Relaxed surfaces of AlBiO3 (R3c)

Miller indices refer to the conventional cell with roughly a = 5.4 Å, c = 13.4 Å. A slab's termination, or an adsorbate's site, needn't be the most stable one. Unless it was free, the lattice is the bulk crystal's, which may come from another functional.

A (01-12) slab (6 Al, 6 Bi and 18 O atoms), relaxed in r2SCAN with the first 10 atoms held:
30
Lattice="5.3727 0 0 0 5.4265 0 0 0 24.0823" pbc="T T F"
O 4.174 1.691 11.048
O 3.885 4.404 11.048
Al 0 0.114 11.073
Al 2.686 2.827 11.073
O 1.398 1.493 11.331
O 1.288 4.206 11.331
Bi 0 2.571 12.785
Bi 2.686 5.284 12.785
O 5.173 0.307 13.034
O 2.886 3.02 13.034
O 1.276 1.488 7.286
O 1.41 4.201 7.286
Al 0.047 0.02 7.417
O 4.003 1.428 7.419
Al 2.639 2.733 7.417
O 4.056 4.141 7.419
Bi 5.355 2.552 8.878
Bi 2.704 5.266 8.878
O 0.137 0.215 9.231
O 2.549 2.928 9.231
O 1.062 1.867 14.836
O 1.624 4.58 14.836
Al 5.351 0.127 14.905
Al 2.708 2.84 14.905
O 3.836 1.361 15.226
O 4.223 4.075 15.226
Bi 0.086 2.54 16.655
Bi 2.601 5.253 16.655
O 0.404 0.333 16.794
O 2.282 3.047 16.794

A (0001) slab (12 Al, 12 Bi and 36 O atoms), relaxed in r2SCAN with the first 26 atoms held:
60
Lattice="5.3727 0 0 0 9.3057 0 0 0 27.8178" pbc="T T F"
O 3.975 0.577 11.683
O 1.198 0.922 11.683
O 2.886 3.154 11.683
O 1.288 5.23 11.683
O 3.885 5.575 11.683
O 0.2 7.807 11.683
Al 2.686 1.551 12.63
Al 0 6.204 12.63
Bi 0 0 13.398
Bi 2.686 4.653 13.398
O 2.487 0.052 13.909
O 4.084 2.128 13.909
O 1.488 2.473 13.909
O 5.173 4.705 13.909
O 1.398 6.78 13.909
O 4.174 7.126 13.909
Al 0 3.102 14.856
Al 2.686 7.755 14.856
Bi 2.686 1.551 15.624
Bi 0 6.204 15.624
O 0.2 1.603 16.135
O 3.975 3.679 16.135
O 1.198 4.024 16.135
O 2.886 6.256 16.135
O 1.288 8.331 16.135
O 3.885 8.677 16.135
Bi 2.732 3.275 6.925
O 4.807 3.392 7.04
O 3.021 7.828 7.082
O 2.487 1.358 7.42
Al 2.626 9.145 8.189
Bi 4.359 6.838 8.261
Al 0.105 3.263 8.624
O 1.797 3.829 8.882
O 4.053 8.703 9.321
O 1.382 8.793 9.409
O 2.696 6.301 9.461
O 5.266 1.856 9.619
O 4.435 4.254 9.636
Al 2.777 4.709 10.332
Al 5.36 0.225 10.361
Bi 2.476 7.828 11.066
Bi 5.179 3.152 11.43
Al 0.005 0.032 17.071
Al 2.672 4.647 17.118
Bi 0.098 3.024 17.832
Bi 2.607 7.742 17.862
O 4.213 0.914 18.242
O 1.332 0.705 18.327
O 1.466 5.66 18.28
O 2.382 3.143 18.407
O 3.998 5.216 18.363
O 5.185 7.822 18.664
Al 2.758 1.483 19.146
Al 0.001 6.101 19.089
Bi 4.993 0.169 20.208
O 2.931 0.011 20.282
O 3.921 2.441 20.348
Bi 3.253 4.442 20.347
O 5.072 5.497 20.692

A (10-14) slab (8 Al, 8 Bi and 24 O atoms), relaxed in r2SCAN with the first 16 atoms held:
40
Lattice="5.3727 0 0 0 7.6363 0 0 0 25.312" pbc="T T F"
O 5.173 2.045 11.153
O 0.2 5.863 11.153
Al 0 0.081 11.318
Al 0 3.899 11.318
Bi 2.686 1.789 11.599
Bi 2.686 5.607 11.599
O 3.885 0.039 12.454
O 1.488 3.858 12.454
O 1.288 0.32 12.656
O 4.084 4.138 12.656
O 2.886 2.006 13.866
O 2.487 5.825 13.866
Al 2.686 0.043 14.031
Al 2.686 3.861 14.031
Bi 0 1.751 14.312
Bi 0 5.569 14.312
O 4.173 3.951 7.46
O 2.984 1.63 8.205
O 2.505 6.077 8.213
Bi 4.981 2.294 8.489
Al 2.881 4.366 8.583
Al 2.732 0.058 8.913
Bi 0.172 5.906 8.898
O 1.308 4.016 9.416
O 4.164 7.523 9.872
O 1.345 0.139 9.954
O 4.026 4.132 9.973
O 1.2 3.802 15.12
O 4.121 7.538 15.221
O 4.022 4.112 15.312
O 1.427 0.372 15.352
O 5.094 2.045 16.539
Al 0.012 3.813 16.532
O 0.031 5.634 16.805
Al 4.406 7.119 16.934
Bi 1.64 1.367 17.294
O 2.881 6.787 17.724
O 1.084 3.692 18.001
O 0.192 0.078 18.192
Bi 1.317 5.734 18.62
